Relaxed structures from a DFT study of these cases:
- Si on Ga's site with added H near the interface of amorphous SiO2 on amorphous InGaZnO4
- Si on Ga's site near the interface of amorphous SiO2 on amorphous InGaZnO4

They can include metastable forms and reference structures, such as a clean host or a free molecule. Learned potentials proposed many of the starting structures, and made any amorphous part.

A periodic cell (Ga19In20O150Si36Zn20, charge +3), relaxed in r2SCAN:
245
Lattice="11 0 0 0 11 0 0 0 26.3236" pbc="T T T"
Si 9.349 10.087 0.091
O 7.657 9.994 0.205
O 4.727 10.284 0.175
Zn 8.91 2.128 0.445
O 9.842 0.542 0.464
O 6.779 1.914 0.465
Zn 0.485 5.819 0.518
O 1.594 7.481 0.511
O 4.702 3.732 0.63
Ga 6.297 0.168 0.724
O 2.157 2.51 0.727
O 2.052 10.396 0.803
In 5.449 5.811 0.926
O 9.582 6.027 0.988
O 6.683 7.487 1.154
O 10.044 9.043 1.152
Ga 0.943 8.775 1.84
Zn 3.034 3.891 1.929
In 8.671 7.596 1.876
O 9.151 3.244 2.027
In 1.85 1.007 2.157
O 1.118 4.772 2.158
O 6.053 10.894 2.512
Zn 4.582 9.466 2.599
O 4.301 5.459 2.673
Ga 10.755 3.643 2.783
O 2.7 8.512 2.829
Zn 7.921 2.411 3.149
O 10.97 7.525 3.067
O 0.704 10.293 3.146
O 3.474 10.993 3.307
O 0.506 2.079 3.376
O 6.138 2.918 3.432
O 3.217 2.612 3.452
O 8.187 8.634 3.646
Zn 3.685 7.064 3.715
Ga 5.51 4.594 3.815
Zn 0.85 5.962 3.802
Zn 7.39 10.352 3.849
O 6.973 5.72 3.858
In 4.994 1.275 3.993
Ga 2.228 9.887 4.137
O 8.536 0.927 4.22
O 5.138 8.335 4.205
O 10.375 4.551 4.423
In 10.623 0.667 4.667
Zn 6.838 7.52 4.817
In 9.99 8.251 4.755
O 2.403 6.235 4.933
Ga 2.528 2.264 5.136
In 8.452 5.022 5.146
O 6.165 0.009 5.288
O 1.729 0.619 5.409
O 4.717 4.678 5.478
O 2.664 9.087 5.71
O 8.593 7.007 5.777
O 10.598 9.897 5.781
Zn 5.002 9.428 5.93
O 4.231 1.967 5.955
O 7.358 3.416 6.07
O 0.2 7.077 6.115
O 1.768 3.611 6.195
In 7.79 1.28 6.329
Zn 10.807 3.655 6.265
Ga 3.054 5.012 6.258
O 10.012 1.878 6.359
Ga 1.919 7.583 6.471
Ga 5.47 3.551 6.778
O 6.174 8.021 6.844
O 9.438 4.88 7.197
In 1.928 10.52 7.244
O 3.111 6.478 7.419
O 8.093 10.544 7.431
Ga 9.991 6.72 7.479
Zn 9.944 9.887 7.605
O 4.239 10.183 7.6
Ga 4.433 1.006 7.721
O 6.022 1.931 7.731
O 3.762 3.929 7.873
O 6.259 4.951 7.901
Ga 7.439 8.865 7.895
Zn 5.256 6.696 7.999
Ga 7.948 4.086 8.054
O 2.652 1.266 8.221
O 9.157 8.18 8.249
O 1.562 8.647 8.19
Zn 10.216 1.668 8.384
O 0.221 0.013 8.505
O 8.369 2.315 8.534
Ga 2.21 3.015 8.479
O 0.384 3.277 8.743
O 0.265 6.17 8.808
In 2.24 6.978 9.4
Ga 6.763 1.612 9.491
O 4.375 7.598 9.52
O 6.812 9.117 9.611
Zn 4.609 4.183 9.686
Ga 10.575 4.709 9.663
O 4.983 0.773 9.762
O 8.642 4.812 9.827
In 4.752 9.621 9.756
Zn 0.918 9.633 9.974
O 2.996 3.035 10.244
O 6.423 3.462 10.156
O 3.393 5.569 10.583
O 6.349 6.026 10.737
O 2.824 10.105 10.718
O 7.627 0.623 10.792
Si 7.296 4.745 10.821
In 8.391 9.529 10.918
O 10.351 10.332 10.881
In 3.138 1.118 10.989
O 1.377 7.997 11.091
O 0.365 4.938 11.318
Ga 4.75 6.701 11.326
O 9.751 2.392 11.527
Zn 2.218 4.273 11.513
O 9.129 7.572 11.611
Ga 10.656 0.818 11.947
O 1.304 1.597 12.024
O 4.732 8.459 12.052
In 7.82 2.15 12.193
O 7.617 4.322 12.363
In 0.094 6.91 12.353
O 5.755 2.337 12.477
Zn 10.457 3.817 12.663
In 2.686 8.901 12.734
O 7.542 9.466 12.885
O 3.588 0.943 13.077
O 4.526 5.638 13.061
O 2.389 4.138 13.442
O 2.164 6.823 13.38
Zn 8.448 7.777 13.402
O 9.861 10.921 13.443
Si 5.053 1.381 13.626
O 10.141 5.476 13.643
Ga 5.73 9.088 13.55
O 1.317 10.083 13.732
O 5.943 0.035 13.817
In 5.859 4.128 13.843
O 10.356 8.277 13.84
Si 3.076 5.578 13.905
In 1.933 2.043 14.021
O 10.823 2.604 14.153
Si 10.811 9.786 14.203
Zn 7.904 10.958 14.221
O 8.204 1.932 14.266
O 6.683 7.605 14.31
O 4.085 9.12 14.541
O 4.922 2.48 14.786
Si 9.507 2.498 15.11
Si 9.772 5.435 15.229
O 6.432 5.165 15.434
O 3.434 5.566 15.479
O 8.661 6.598 15.493
O 9.126 3.991 15.586
Si 7.017 6.625 15.596
O 10.408 10.007 15.77
O 2.102 2.017 16.001
O 0.091 5.661 16.108
Si 4.05 9.622 16.109
O 9.815 1.519 16.346
O 5.415 10.47 16.323
O 7.932 10.757 16.41
O 2.761 10.515 16.453
Si 9.555 10.971 16.738
Si 3.587 5.05 17.026
O 6.56 7.333 16.957
O 4.429 3.691 17.068
O 4.15 8.401 17.14
Si 2.464 0.964 17.155
Si 6.529 0.125 17.267
O 6.3 1.72 17.379
O 2.092 4.873 17.626
Si 0.593 5.481 17.632
Si 5.227 7.445 17.879
O 3.778 1.38 18.019
Si 4.97 2.48 17.966
O 4.44 6.048 17.979
O 1.236 0.853 18.19
O 0.598 6.964 18.281
O 9.89 10.707 18.275
O 10.58 4.52 18.456
O 6.565 10.476 18.737
Si 10.918 0.684 19.096
O 10.085 2.052 19.292
O 5.781 8.029 19.291
O 5.371 3.037 19.434
O 2.629 8.076 19.596
Si 10.352 3.571 19.748
Si 1.176 7.366 19.726
Si 5.913 9.547 19.897
O 4.381 9.927 20.279
O 3.155 4.018 20.427
O 0.323 0.046 20.505
O 0.198 8.409 20.484
O 1.352 6.024 20.599
O 0.683 3.51 20.65
Si 4.731 3.832 20.677
O 9.122 4.118 20.675
Si 3.367 8.803 20.848
O 5.322 5.335 20.863
Si 1.799 4.562 21.092
Si 0.656 9.713 21.344
O 6.741 9.713 21.265
O 4.093 7.641 21.73
O 2.23 9.568 21.705
O 4.974 3.006 22.047
Si 5.054 6.386 22.064
Si 8.843 3.964 22.259
O 6.507 6.96 22.437
O 7.563 3.032 22.541
O 1.955 4.663 22.697
O 10.878 9.797 22.737
O 6.102 0.821 22.841
O 8.936 8.03 22.837
Si 6.779 10.354 22.771
Si 6.134 2.416 22.995
O 10.206 3.429 22.951
O 8.57 5.398 23.033
O 8.363 10.597 23.075
Si 7.89 6.876 23.215
O 4.41 5.547 23.326
Si 9.465 9.468 23.393
Si 2.964 5.035 23.886
O 6.105 9.4 23.874
O 5.811 2.833 24.543
Si 10.614 3.448 24.515
O 2.398 6.317 24.727
O 0.769 2.355 24.801
O 3.022 3.686 24.813
O 7.622 6.929 24.832
O 9.7 9.429 24.987
O 10.929 4.931 25.146
O 2.874 9.071 25.077
O 3.01 0.905 25.163
O 9.158 3.18 25.238
Si 2.271 2.363 25.423
In 8.739 5.269 25.607
In 6.234 8.434 25.627
Si 2.794 7.554 25.694
Si 3.149 10.451 25.913
Si 5.986 3.211 26.099
O 4.349 7.272 26.185
O 6.909 4.556 26.308

A periodic cell (Ga19In20O150Si36Zn20, net moment 1 μB), relaxed in r2SCAN:
245
Lattice="11 0 0 0 11 0 0 0 26.3236" pbc="T T T"
Si 9.316 10.095 0.115
O 4.742 10.309 0.061
O 7.624 9.996 0.174
O 6.731 1.914 0.411
O 9.776 0.562 0.463
O 1.54 7.489 0.508
Zn 8.848 2.161 0.614
O 4.641 3.759 0.576
Zn 0.453 5.792 0.595
Ga 6.274 0.178 0.72
O 2.137 2.534 0.727
O 2.084 10.453 0.8
In 5.398 5.819 0.929
O 9.553 6.027 1.013
O 6.661 7.476 1.146
O 9.99 9.039 1.175
In 8.639 7.568 1.941
Ga 0.887 8.733 1.901
Zn 2.987 3.906 1.97
In 1.849 1.025 2.183
O 9.048 3.255 2.188
O 1.051 4.76 2.225
O 6.029 10.826 2.483
O 4.275 5.439 2.672
Zn 4.574 9.416 2.653
O 2.651 8.479 2.829
Ga 10.675 3.646 2.898
O 10.92 7.494 3.103
O 0.689 10.278 3.132
O 5.996 2.898 3.168
O 3.472 10.955 3.308
O 0.458 2.061 3.381
O 3.133 2.564 3.426
Zn 7.843 2.513 3.461
Zn 3.631 7.026 3.728
O 8.153 8.583 3.703
Ga 5.54 4.564 3.779
Zn 7.373 10.323 3.849
O 7.003 5.683 3.919
Zn 0.775 5.934 3.922
In 4.992 1.256 3.968
Ga 2.208 9.872 4.143
O 8.533 0.857 4.225
O 5.098 8.269 4.201
O 10.335 4.553 4.55
In 10.605 0.629 4.669
Zn 6.806 7.463 4.838
In 9.956 8.208 4.822
O 2.393 6.178 4.961
Ga 2.495 2.236 5.134
O 6.13 10.958 5.26
O 1.719 0.579 5.385
O 4.737 4.63 5.44
In 8.376 4.984 5.394
O 7.255 3.202 5.613
O 2.635 9.039 5.7
O 10.61 9.859 5.804
O 4.207 1.929 5.895
O 8.596 6.993 5.905
Zn 4.988 9.392 5.897
O 0.202 7.024 6.152
In 7.857 1.25 6.341
O 10.041 1.859 6.344
O 1.797 3.576 6.259
Ga 3.108 4.969 6.264
Zn 10.789 3.656 6.385
Ga 1.922 7.544 6.517
Ga 5.592 3.519 6.7
O 6.164 7.991 6.828
In 1.916 10.491 7.235
O 9.36 4.821 7.398
O 3.165 6.435 7.424
O 8.114 10.496 7.437
Ga 9.979 6.668 7.528
Ga 4.44 0.985 7.616
O 6.07 1.855 7.605
Zn 9.968 9.855 7.644
O 4.22 10.158 7.553
O 6.442 4.956 7.701
O 3.904 3.895 7.864
Ga 7.464 8.801 7.855
Zn 5.269 6.623 7.95
O 2.682 1.254 8.187
O 1.628 8.6 8.204
O 9.173 8.146 8.336
Zn 10.264 1.648 8.374
Ga 2.296 3.019 8.415
O 8.414 2.297 8.494
O 0.265 10.987 8.493
Ga 7.867 4.114 8.619
O 0.458 3.26 8.716
O 0.36 6.16 8.799
Ga 6.736 1.544 9.389
In 2.321 6.944 9.43
O 4.439 7.571 9.499
O 6.793 9.147 9.549
O 4.978 0.739 9.684
Zn 4.75 4.065 9.744
Ga 10.731 4.69 9.669
In 4.719 9.607 9.674
O 6.55 3.367 9.952
Zn 0.907 9.606 9.977
O 8.841 4.956 10.064
O 3.047 3.024 10.208
O 3.592 5.53 10.592
O 2.834 10.082 10.724
O 7.609 0.76 10.813
O 6.582 6.251 10.768
In 8.298 9.774 10.788
In 3.135 1.103 10.932
O 10.295 10.302 10.87
O 1.393 7.96 11.103
O 0.561 4.93 11.309
Si 8.003 5.745 11.32
Ga 4.896 6.722 11.314
O 9.809 2.483 11.408
Zn 2.41 4.268 11.53
Ga 10.613 0.859 11.84
In 7.786 2.631 11.806
O 8.997 6.946 11.778
O 1.302 1.557 11.986
O 4.773 8.476 12.04
O 5.787 2.538 12.415
In 0.217 6.826 12.403
O 7.731 4.651 12.517
Zn 10.66 3.769 12.617
In 2.727 8.911 12.711
O 7.608 9.434 12.728
O 3.663 1.09 13.011
O 4.624 5.687 13.099
O 9.946 0.025 13.422
O 2.24 6.834 13.401
Si 5.151 1.503 13.544
O 2.5 4.141 13.457
Zn 8.529 7.872 13.491
Ga 5.79 9.169 13.494
O 5.992 0.106 13.636
O 10.414 8.359 13.643
Zn 7.956 0.159 13.722
O 10.356 5.408 13.689
O 1.389 10.119 13.761
In 5.966 4.175 13.909
Si 3.169 5.592 13.907
In 1.965 1.991 13.992
O 8.257 2.082 13.992
O 10.906 2.621 14.146
Si 10.852 9.84 14.136
O 6.713 7.769 14.407
O 4.121 9.206 14.498
O 5.1 2.476 14.808
Si 9.509 2.505 14.971
Si 9.819 5.404 15.209
O 8.715 6.605 15.389
O 9.139 3.98 15.548
O 6.426 5.278 15.499
O 3.458 5.612 15.499
Si 7.069 6.713 15.608
O 10.374 9.959 15.697
O 2.152 1.994 15.97
Si 4.099 9.674 16.068
O 9.756 1.494 16.202
O 0.083 5.659 16.162
O 5.411 10.597 16.263
O 2.782 10.49 16.503
O 7.922 10.734 16.47
Si 9.531 10.957 16.649
Si 3.628 5.099 17.033
O 6.71 7.36 17.042
Si 2.51 0.976 17.138
O 4.435 3.723 17.075
O 4.286 8.438 17.079
Si 6.54 0.172 17.242
O 6.353 1.773 17.402
O 2.134 4.944 17.662
Si 0.614 5.493 17.663
Si 4.998 2.506 17.948
Si 5.317 7.479 17.869
O 3.826 1.391 18.01
O 4.502 6.096 17.971
O 1.301 0.907 18.209
O 9.964 10.723 18.177
O 0.573 6.986 18.297
O 10.626 4.521 18.504
O 6.483 10.519 18.723
Si 10.952 0.684 19.04
O 10.104 2.043 19.274
O 5.782 8.06 19.318
O 5.38 3.071 19.427
O 2.609 8.088 19.607
Si 1.161 7.37 19.738
Si 10.366 3.548 19.769
Si 5.888 9.588 19.896
O 4.357 9.94 20.311
O 3.141 4.01 20.417
O 0.307 0.02 20.459
O 0.177 8.388 20.519
O 1.341 6.01 20.579
O 0.678 3.486 20.701
Si 4.719 3.838 20.669
O 9.128 4.083 20.69
O 5.292 5.345 20.875
Si 3.347 8.81 20.864
Si 1.794 4.558 21.096
Si 0.629 9.718 21.343
O 6.738 9.767 21.251
O 4.067 7.644 21.743
O 2.202 9.571 21.715
O 4.954 2.998 22.029
Si 5.04 6.396 22.079
Si 8.827 3.964 22.277
O 6.499 6.966 22.424
O 7.533 3.044 22.538
O 1.954 4.701 22.689
O 10.847 9.828 22.73
Si 6.765 10.363 22.777
O 6.082 0.828 22.865
O 8.918 8.05 22.851
Si 6.106 2.426 23.001
O 10.158 3.418 23.011
O 8.559 5.418 22.999
O 8.346 10.614 23.088
Si 7.875 6.886 23.224
O 4.4 5.56 23.342
Si 9.448 9.488 23.417
O 6.104 9.366 23.841
Si 2.941 5.066 23.899
O 5.767 2.876 24.523
Si 10.571 3.442 24.583
O 2.372 6.361 24.706
O 0.744 2.356 24.812
O 2.978 3.71 24.801
O 7.599 6.925 24.831
O 9.703 9.448 25.002
O 2.996 0.94 25.13
O 2.825 9.098 25.073
O 10.909 4.933 25.176
O 9.139 3.171 25.337
Si 2.247 2.384 25.433
In 6.2 8.458 25.645
In 8.709 5.271 25.654
Si 2.746 7.586 25.704
Si 3.143 10.488 25.895
Si 5.944 3.223 26.094
O 4.301 7.299 26.19
O 6.868 4.566 26.303

A periodic cell (Ga19In20O150Si36Zn20, charge +1), relaxed in r2SCAN:
245
Lattice="11 0 0 0 11 0 0 0 26.3236" pbc="T T T"
Si 9.349 10.087 0.087
O 4.767 10.309 0.08
O 7.657 9.997 0.195
O 9.836 0.552 0.404
O 6.774 1.918 0.45
Zn 8.905 2.139 0.481
Zn 0.478 5.822 0.545
O 1.583 7.497 0.507
O 4.691 3.742 0.609
Ga 6.301 0.173 0.725
O 2.171 2.522 0.725
O 2.109 10.434 0.802
In 5.441 5.817 0.933
O 9.574 6.047 0.979
O 6.681 7.487 1.142
O 10.039 9.057 1.161
In 8.668 7.603 1.888
Ga 0.939 8.757 1.877
Zn 3.019 3.9 1.954
O 9.117 3.264 2.052
In 1.882 1.016 2.177
O 1.1 4.771 2.168
O 6.048 10.858 2.498
O 4.294 5.445 2.669
Zn 4.598 9.436 2.666
Ga 10.737 3.636 2.796
O 2.699 8.499 2.835
O 10.958 7.507 3.068
O 0.721 10.283 3.131
Zn 7.907 2.416 3.203
O 0.465 2.048 3.33
O 6.09 2.897 3.329
O 3.494 10.974 3.321
O 3.178 2.583 3.449
O 8.177 8.614 3.649
Zn 3.674 7.047 3.737
Ga 5.517 4.571 3.805
O 6.977 5.694 3.843
Zn 0.821 5.948 3.86
Zn 7.39 10.334 3.858
In 5.005 1.259 4.008
O 8.535 0.902 4.202
O 5.136 8.298 4.226
Ga 2.228 9.889 4.154
O 10.376 4.535 4.437
In 10.622 0.659 4.67
Zn 6.835 7.485 4.84
In 9.975 8.232 4.767
O 2.409 6.204 4.935
Ga 2.549 2.246 5.168
In 8.439 4.984 5.165
O 6.162 10.978 5.281
O 1.737 0.602 5.394
O 4.718 4.648 5.461
O 2.674 9.068 5.707
O 8.598 6.969 5.771
O 10.594 9.88 5.761
O 4.253 1.956 5.948
O 7.319 3.339 5.932
Zn 5.006 9.407 5.958
O 0.21 7.039 6.09
O 1.784 3.603 6.203
In 7.819 1.27 6.34
O 10.02 1.872 6.338
Zn 10.818 3.637 6.304
Ga 3.076 5.002 6.271
Ga 1.918 7.576 6.498
Ga 5.505 3.53 6.759
O 6.184 8.007 6.858
O 9.423 4.85 7.193
In 1.946 10.506 7.259
O 3.13 6.463 7.421
O 8.111 10.519 7.405
Ga 9.994 6.696 7.463
Zn 9.969 9.872 7.617
O 4.238 10.176 7.614
O 6.043 1.914 7.726
Ga 4.449 0.996 7.763
O 6.327 4.952 7.813
O 3.803 3.92 7.884
Ga 7.449 8.858 7.912
Zn 5.277 6.683 8.028
Ga 7.967 4.088 8.136
O 2.662 1.284 8.18
O 9.168 8.159 8.219
O 1.566 8.608 8.158
Zn 10.244 1.636 8.392
O 0.261 -0.001 8.463
O 8.386 2.303 8.501
Ga 2.227 3.02 8.486
O 0.392 3.279 8.725
O 0.278 6.147 8.777
In 2.243 6.989 9.414
Ga 6.781 1.591 9.491
O 4.376 7.598 9.523
O 6.823 9.111 9.619
Zn 4.609 4.16 9.729
Ga 10.597 4.707 9.674
O 4.97 0.782 9.755
O 8.657 4.813 9.84
In 4.771 9.617 9.805
Zn 0.91 9.671 10.025
O 6.454 3.477 10.113
O 2.989 3.031 10.252
O 3.395 5.563 10.588
O 6.321 6.007 10.694
O 2.834 10.113 10.729
O 7.611 0.601 10.783
Si 7.304 4.758 10.836
O 10.321 10.356 10.884
In 3.124 1.122 11.03
In 8.418 9.45 10.969
O 1.386 7.997 11.09
O 0.379 4.943 11.315
Ga 4.747 6.698 11.343
O 9.711 2.403 11.527
Zn 2.214 4.275 11.534
O 9.094 7.492 11.574
Ga 10.614 0.826 11.947
O 1.275 1.605 12.024
O 4.737 8.469 12.041
In 7.778 2.13 12.183
In 0.016 6.947 12.299
O 7.603 4.328 12.369
O 5.715 2.368 12.451
Zn 10.422 3.828 12.65
In 2.676 8.881 12.754
O 7.562 9.471 12.916
O 3.566 0.99 13.104
O 4.531 5.641 13.065
O 2.168 6.825 13.38
Zn 8.476 7.765 13.421
O 2.401 4.138 13.457
Ga 5.762 9.116 13.534
O 9.893 10.972 13.502
Si 5.046 1.418 13.634
O 10.14 5.487 13.641
O 5.928 0.069 13.784
O 10.386 8.302 13.845
O 1.341 10.102 13.754
In 5.854 4.116 13.874
Si 3.078 5.585 13.901
In 1.895 2.042 14.037
O 10.817 2.637 14.163
Si 10.828 9.804 14.216
Zn 7.909 10.965 14.182
O 8.188 1.954 14.264
O 6.627 7.596 14.308
O 4.093 9.139 14.527
O 4.95 2.476 14.825
Si 9.498 2.511 15.1
Si 9.755 5.445 15.213
O 6.422 5.165 15.461
O 3.429 5.582 15.484
O 8.642 6.609 15.48
O 9.118 4.004 15.595
Si 6.993 6.634 15.576
O 10.439 10.01 15.8
O 2.056 2.02 16.02
O 0.068 5.679 16.11
Si 4.055 9.64 16.087
O 9.803 1.535 16.346
O 5.418 10.487 16.317
O 7.939 10.761 16.415
O 2.765 10.522 16.453
Si 9.561 10.983 16.729
Si 3.581 5.068 17.024
O 6.568 7.336 16.962
Si 2.459 0.973 17.148
O 4.407 3.706 17.089
O 4.156 8.42 17.126
Si 6.536 0.14 17.25
O 6.309 1.733 17.384
O 2.083 4.902 17.632
Si 0.581 5.498 17.621
Si 5.227 7.459 17.86
O 3.782 1.378 18.016
Si 4.964 2.481 17.95
O 4.428 6.07 17.982
O 1.262 0.83 18.229
O 0.583 6.981 18.28
O 9.884 10.725 18.276
O 10.578 4.542 18.468
O 6.562 10.492 18.729
Si 10.923 0.685 19.095
O 10.101 2.062 19.297
O 5.769 8.043 19.285
O 5.371 3.031 19.429
O 2.624 8.105 19.581
Si 10.355 3.581 19.747
Si 1.179 7.38 19.712
Si 5.914 9.561 19.881
O 4.388 9.943 20.289
O 3.152 4.003 20.435
O 0.287 0.046 20.523
O 0.199 8.407 20.49
O 1.381 6.04 20.584
O 0.677 3.532 20.663
Si 4.732 3.823 20.668
O 9.122 4.117 20.68
Si 3.367 8.818 20.837
O 5.31 5.332 20.854
Si 1.804 4.576 21.088
O 6.753 9.724 21.246
Si 0.651 9.716 21.346
O 4.085 7.645 21.714
O 2.23 9.581 21.697
O 4.984 3.002 22.041
Si 5.048 6.391 22.048
Si 8.845 3.963 22.264
O 6.506 6.957 22.408
O 7.57 3.023 22.541
O 1.952 4.694 22.692
O 6.113 0.815 22.845
O 8.932 8.022 22.828
O 10.888 9.774 22.751
Si 6.792 10.348 22.759
Si 6.139 2.412 22.995
O 10.205 3.438 22.965
O 8.558 5.399 23.028
O 8.377 10.591 23.064
Si 7.877 6.876 23.21
O 4.407 5.56 23.317
Si 9.468 9.454 23.397
O 6.127 9.372 23.843
Si 2.959 5.059 23.885
O 5.811 2.841 24.536
Si 10.609 3.463 24.534
O 2.399 6.348 24.716
O 0.77 2.373 24.806
O 3.015 3.709 24.804
O 7.6 6.929 24.822
O 9.691 9.398 24.99
O 3.014 0.932 25.135
O 2.869 9.091 25.07
O 10.931 4.947 25.152
O 9.157 3.192 25.258
Si 2.275 2.383 25.425
In 8.732 5.28 25.614
In 6.222 8.455 25.63
Si 2.787 7.578 25.698
Si 3.17 10.48 25.893
Si 5.983 3.217 26.097
O 4.339 7.287 26.189
O 6.902 4.564 26.302

A periodic cell (Ga19In20O150Si36Zn20, charge +1), relaxed in r2SCAN:
245
Lattice="11 0 0 0 11 0 0 0 26.3236" pbc="T T T"
O 6.877 4.559 -0.002
Si 9.321 10.104 0.127
O 4.734 10.293 0.103
O 7.628 9.988 0.199
O 6.727 1.909 0.432
O 9.772 0.566 0.51
O 1.546 7.479 0.526
Zn 8.845 2.168 0.623
O 4.647 3.762 0.593
Zn 0.446 5.792 0.605
Ga 6.276 0.172 0.733
O 2.143 2.529 0.745
O 2.071 10.435 0.82
In 5.402 5.814 0.924
O 9.54 6.029 1.016
O 6.646 7.483 1.162
O 10.002 9.04 1.18
In 8.632 7.585 1.916
Ga 0.9 8.742 1.894
Zn 2.997 3.9 1.975
In 1.845 1.022 2.191
O 9.055 3.249 2.211
O 1.051 4.757 2.241
O 6.03 10.827 2.501
O 4.289 5.443 2.681
Zn 4.573 9.421 2.654
O 2.67 8.482 2.84
Ga 10.681 3.642 2.915
O 10.94 7.496 3.106
O 0.693 10.277 3.147
O 6.001 2.89 3.188
O 3.47 10.961 3.321
O 0.471 2.063 3.409
O 3.14 2.57 3.443
Zn 7.846 2.503 3.467
Zn 3.642 7.026 3.736
O 8.159 8.582 3.693
Ga 5.54 4.558 3.788
O 7.002 5.674 3.937
Zn 0.784 5.935 3.923
Zn 7.376 10.321 3.857
In 4.991 1.253 3.982
O 8.535 0.854 4.244
O 5.108 8.274 4.218
Ga 2.212 9.87 4.153
O 10.334 4.55 4.567
In 10.61 0.628 4.682
Zn 6.815 7.463 4.84
In 9.961 8.203 4.809
O 2.401 6.177 4.967
Ga 2.496 2.232 5.144
O 6.136 10.958 5.273
O 1.72 0.575 5.406
O 4.737 4.624 5.448
In 8.376 4.98 5.402
O 7.26 3.201 5.626
O 2.636 9.039 5.709
O 10.591 9.854 5.8
O 4.208 1.925 5.908
O 8.6 6.99 5.888
Zn 4.999 9.392 5.913
O 0.205 7.024 6.146
O 1.801 3.576 6.269
Ga 3.112 4.969 6.271
In 7.862 1.253 6.357
O 10.044 1.858 6.356
Zn 10.792 3.655 6.401
Ga 1.923 7.541 6.52
Ga 5.591 3.518 6.71
O 6.177 7.996 6.848
In 1.93 10.488 7.25
O 9.359 4.826 7.396
O 3.165 6.436 7.43
O 8.12 10.5 7.449
Ga 9.986 6.668 7.522
Ga 4.445 0.982 7.632
O 6.071 1.858 7.614
Zn 9.974 9.851 7.646
O 4.225 10.155 7.566
O 6.444 4.963 7.697
O 3.905 3.898 7.87
Ga 7.47 8.81 7.879
Zn 5.276 6.627 7.965
O 2.684 1.254 8.197
O 1.619 8.598 8.201
O 9.178 8.142 8.323
Zn 10.263 1.646 8.388
Ga 2.296 3.02 8.417
O 8.415 2.305 8.497
O 0.269 10.986 8.492
Ga 7.861 4.12 8.628
O 0.458 3.265 8.713
O 0.368 6.154 8.787
Ga 6.732 1.557 9.402
In 2.319 6.957 9.434
O 4.438 7.579 9.499
O 6.807 9.155 9.575
O 4.976 0.74 9.689
Ga 10.727 4.695 9.671
In 4.728 9.609 9.704
Zn 4.745 4.068 9.759
O 6.543 3.378 9.951
Zn 0.895 9.616 9.992
O 8.839 4.971 10.056
O 3.04 3.031 10.209
O 3.582 5.539 10.586
O 2.826 10.087 10.719
O 7.602 0.773 10.818
O 6.569 6.247 10.757
In 8.286 9.793 10.842
In 3.119 1.108 10.932
O 10.28 10.325 10.865
O 1.385 7.968 11.098
O 0.555 4.941 11.306
Si 7.994 5.751 11.318
Ga 4.89 6.721 11.328
O 9.801 2.497 11.406
Zn 2.402 4.275 11.533
In 7.784 2.625 11.84
O 8.981 6.959 11.775
Ga 10.6 0.874 11.857
O 1.292 1.567 11.981
O 4.769 8.489 12.032
O 5.776 2.546 12.413
In 0.212 6.837 12.408
O 7.726 4.656 12.512
Zn 10.651 3.785 12.622
In 2.724 8.92 12.725
O 7.607 9.44 12.77
O 3.651 1.091 13.001
O 4.616 5.692 13.091
O 9.925 0.029 13.423
O 2.237 6.843 13.393
Si 5.137 1.507 13.539
O 2.49 4.149 13.454
Zn 8.521 7.86 13.513
Ga 5.78 9.172 13.506
O 5.98 0.113 13.631
O 10.408 8.368 13.638
O 10.354 5.421 13.692
O 1.374 10.134 13.744
Zn 7.939 0.154 13.816
In 5.952 4.176 13.921
Si 3.161 5.599 13.908
In 1.958 1.997 13.996
O 8.247 2.089 14.005
O 10.895 2.622 14.135
Si 10.841 9.849 14.135
O 6.681 7.752 14.398
O 4.107 9.21 14.495
O 5.075 2.479 14.801
Si 9.506 2.517 14.977
Si 9.813 5.42 15.213
O 8.698 6.618 15.373
O 9.137 3.993 15.547
O 6.424 5.27 15.506
O 3.457 5.613 15.495
Si 7.05 6.713 15.61
O 10.37 9.969 15.696
O 2.137 2.001 15.971
Si 4.087 9.678 16.071
O 9.758 1.505 16.204
O 0.067 5.682 16.172
O 5.406 10.592 16.254
O 7.914 10.754 16.434
O 2.77 10.499 16.493
Si 9.526 10.968 16.649
Si 3.618 5.099 17.034
O 6.695 7.366 17.038
Si 2.495 0.981 17.14
O 4.426 3.723 17.076
O 4.271 8.441 17.078
Si 6.532 0.173 17.236
O 6.338 1.771 17.399
O 2.123 4.942 17.653
Si 0.605 5.501 17.672
Si 5.303 7.482 17.872
O 3.812 1.394 18.011
Si 4.986 2.507 17.954
O 4.49 6.098 17.97
O 1.28 0.905 18.203
O 9.938 10.734 18.18
O 0.577 6.989 18.312
O 10.617 4.527 18.512
O 6.494 10.509 18.711
Si 10.936 0.69 19.045
O 10.092 2.051 19.283
O 5.774 8.062 19.318
O 5.374 3.071 19.43
O 2.614 8.089 19.619
Si 10.359 3.555 19.779
Si 1.167 7.37 19.753
Si 5.89 9.59 19.894
O 4.36 9.949 20.308
O 3.137 4 20.426
O 0.295 0.019 20.459
O 0.183 8.386 20.535
O 1.35 6.01 20.595
O 0.672 3.488 20.708
Si 4.717 3.841 20.674
O 9.128 4.096 20.71
O 5.279 5.353 20.877
Si 3.351 8.822 20.87
Si 1.793 4.553 21.105
Si 0.63 9.724 21.348
O 6.735 9.768 21.253
O 2.205 9.587 21.718
O 4.075 7.661 21.758
O 4.961 3.01 22.039
Si 5.036 6.402 22.084
Si 8.832 3.967 22.295
O 6.502 6.96 22.433
O 7.54 3.047 22.56
O 1.955 4.688 22.701
O 10.849 9.834 22.737
Si 6.762 10.367 22.778
O 6.08 0.832 22.869
O 8.921 8.05 22.877
Si 6.109 2.429 23.009
O 10.165 3.42 23.027
O 8.563 5.416 23.041
O 8.343 10.615 23.093
Si 7.873 6.889 23.239
O 4.398 5.566 23.351
Si 9.45 9.496 23.424
Si 2.944 5.057 23.906
O 6.099 9.376 23.851
O 5.769 2.872 24.537
Si 10.575 3.435 24.597
O 2.37 6.345 24.726
O 0.745 2.348 24.836
O 2.983 3.702 24.816
O 7.588 6.93 24.849
O 9.708 9.474 25.012
O 2.825 9.088 25.09
O 2.998 0.929 25.16
O 10.91 4.925 25.199
O 9.139 3.167 25.349
Si 2.251 2.378 25.447
In 8.71 5.269 25.643
In 6.196 8.458 25.644
Si 2.748 7.573 25.714
Si 3.138 10.474 25.915
Si 5.947 3.219 26.104
O 4.304 7.292 26.2
